Relaxed crystal structures

CsAs4O6Cl (P6/mmm), relaxed in r2SCAN+rVV10:
{"group": "P6/mmm", "cell": {"a": 5.259, "c": 9.405}, "sites": [["Cs", "1a", 0, 0, 0], ["As", "4h", "1/3", "2/3", 0.3078], ["O", "6i", 0.5, 0, 0.2044], ["Cl", "1b", 0, 0, 0.5]]}

CsAs4O6Br (P6/mmm), relaxed in r2SCAN+rVV10:
{"group": "P6/mmm", "cell": {"a": 5.274, "c": 9.454}, "sites": [["Cs", "1a", 0, 0, 0], ["As", "4h", "1/3", "2/3", 0.3051], ["O", "6i", 0.5, 0, 0.2023], ["Br", "1b", 0, 0, 0.5]]}

CsTiOF3 (Pmmm), relaxed in r2SCAN+rVV10:
{"group": "Pmmm", "cell": {"a": 3.728, "b": 3.956, "c": 6.517}, "sites": [["Ti", "1a", 0, 0, 0], ["O", "1b", 0.5, 0, 0], ["F", "1e", 0, 0.5, 0], ["F", "2q", 0, 0, 0.2909], ["Cs", "1h", 0.5, 0.5, 0.5]]}

CsTiOF3 (P-62m), relaxed in r2SCAN+rVV10:
{"group": "P-62m", "cell": {"a": 9.596, "c": 3.733}, "sites": [["Cs", "3g", 0.5812, 0, 0.5], ["Ti", "3f", 0.2338, 0, 0], ["O", "3g", 0.2251, 0, 0.5], ["F", "3f", 0.8323, 0, 0], ["F", "6j", 0.1657, 0.4484, 0]]}

CsTaNF3 (P-62m), relaxed in r2SCAN+rVV10:
{"group": "P-62m", "cell": {"a": 9.911, "c": 3.78}, "sites": [["Cs", "3g", 0.5794, 0, 0.5], ["Ta", "3f", 0.2288, 0, 0], ["N", "3g", 0.1898, 0, 0.5], ["F", "3f", 0.8012, 0, 0], ["F", "6j", 0.1573, 0.4501, 0]]}

CsNb3O8 (Cmcm), relaxed in r2SCAN+rVV10:
{"group": "Cmcm", "cell": {"a": 3.806, "b": 22.404, "c": 9.101}, "sites": [["Cs", "4c", 0, 0.5102, 0.25], ["Nb", "4c", 0, 0.2564, 0.25], ["Nb", "8f", 0, 0.8606, 0.061], ["O", "4c", 0, 0.7812, 0.25], ["O", "4c", 0, 0.9017, 0.25], ["O", "8f", 0, 0.3361, 0.0945], ["O", "8f", 0, 0.2052, 0.0953], ["O", "8f", 0, 0.9238, 0.9489]]}

CsTa2O5F (Imma), relaxed in r2SCAN+rVV10:
{"group": "Imma", "cell": {"a": 7.369, "b": 7.579, "c": 10.372}, "sites": [["Cs", "4e", 0, 0.25, 0.6061], ["Ta", "4a", 0, 0, 0], ["Ta", "4c", 0.25, 0.25, 0.25], ["F", "4e", 0, 0.25, 0.9246], ["O", "4e", 0, 0.25, 0.313], ["O", "16j", 0.1852, 0.0662, 0.1214]]}

CsTa2O5F (I-4m2), relaxed in r2SCAN+rVV10:
{"group": "I-4m2", "cell": {"a": 7.501, "c": 10.28}, "sites": [["Cs", "2b", 0, 0, 0.5], ["Cs", "2c", 0, 0.5, 0.25], ["Ta", "8i", 0.2636, 0, 0.1208], ["F", "4e", 0, 0, 0.1973], ["O", "4f", 0, 0.5, 0.9465], ["O", "8g", 0.1813, 0.1813, 0], ["O", "8h", 0.3144, 0.8144, 0.25]]}

CsTiOF3 (P31m), relaxed in r2SCAN+rVV10:
{"group": "P31m", "cell": {"a": 9.529, "c": 3.848}, "sites": [["Cs", "3c", 0.5803, 0, 0.5], ["Ti", "3c", 0.2337, 0, 0.0369], ["O", "3c", 0.2275, 0, 0.4814], ["F", "3c", 0.8335, 0, -0.0189], ["F", "6d", 0.1667, 0.4487, 0.9871]]}

CsP4O6Cl (P6/mmm), relaxed in r2SCAN+rVV10:
{"group": "P6/mmm", "cell": {"a": 4.927, "c": 9.416}, "sites": [["Cs", "1a", 0, 0, 0], ["P", "4h", "1/3", "2/3", 0.3124], ["O", "6i", 0.5, 0, 0.2189], ["Cl", "1b", 0, 0, 0.5]]}
